Relaxed structures: Fm-3m Au(110) on P42/mnm GeO2(110)

3 cells of Au(110) on 2 of GeO2(110), with [1-10] along [001]; the film is strained by +0.9% and −1.1% in the plane and +0.2% along its normal. The learned potential PET-MAD placed the film on the substrate, for up to three pairs of terminations. DFT then relaxed up to 6 Å on each side of the interface, with the rest of the substrate held and the rest of the film rigid, and the same atoms of each slab alone.

The strained slab of Fm-3m Au(110) alone (Au24), relaxed in r2SCAN+rVV10:
24
Lattice="2.8753 0 0 0 12.4438 0 0 0 23.04" pbc="T T F"
Au 2.872 0.007 6.571
Au 2.872 4.152 6.575
Au 2.872 8.3 6.575
Au 1.433 2.079 7.815
Au 1.433 6.226 7.813
Au 1.433 10.376 7.81
Au 2.867 0.004 9.396
Au 2.865 4.154 9.398
Au 2.867 8.303 9.397
Au 1.427 2.079 10.79
Au 1.427 6.229 10.79
Au 1.427 10.376 10.79
Au 2.863 0.006 12.268
Au 2.863 4.154 12.268
Au 2.863 8.302 12.268
Au 1.428 2.078 13.681
Au 1.428 6.226 13.681
Au 1.428 10.374 13.681
Au 2.867 0.002 15.27
Au 2.867 4.149 15.27
Au 2.867 8.297 15.27
Au 1.431 2.076 16.526
Au 1.431 6.224 16.526
Au 1.431 10.371 16.526
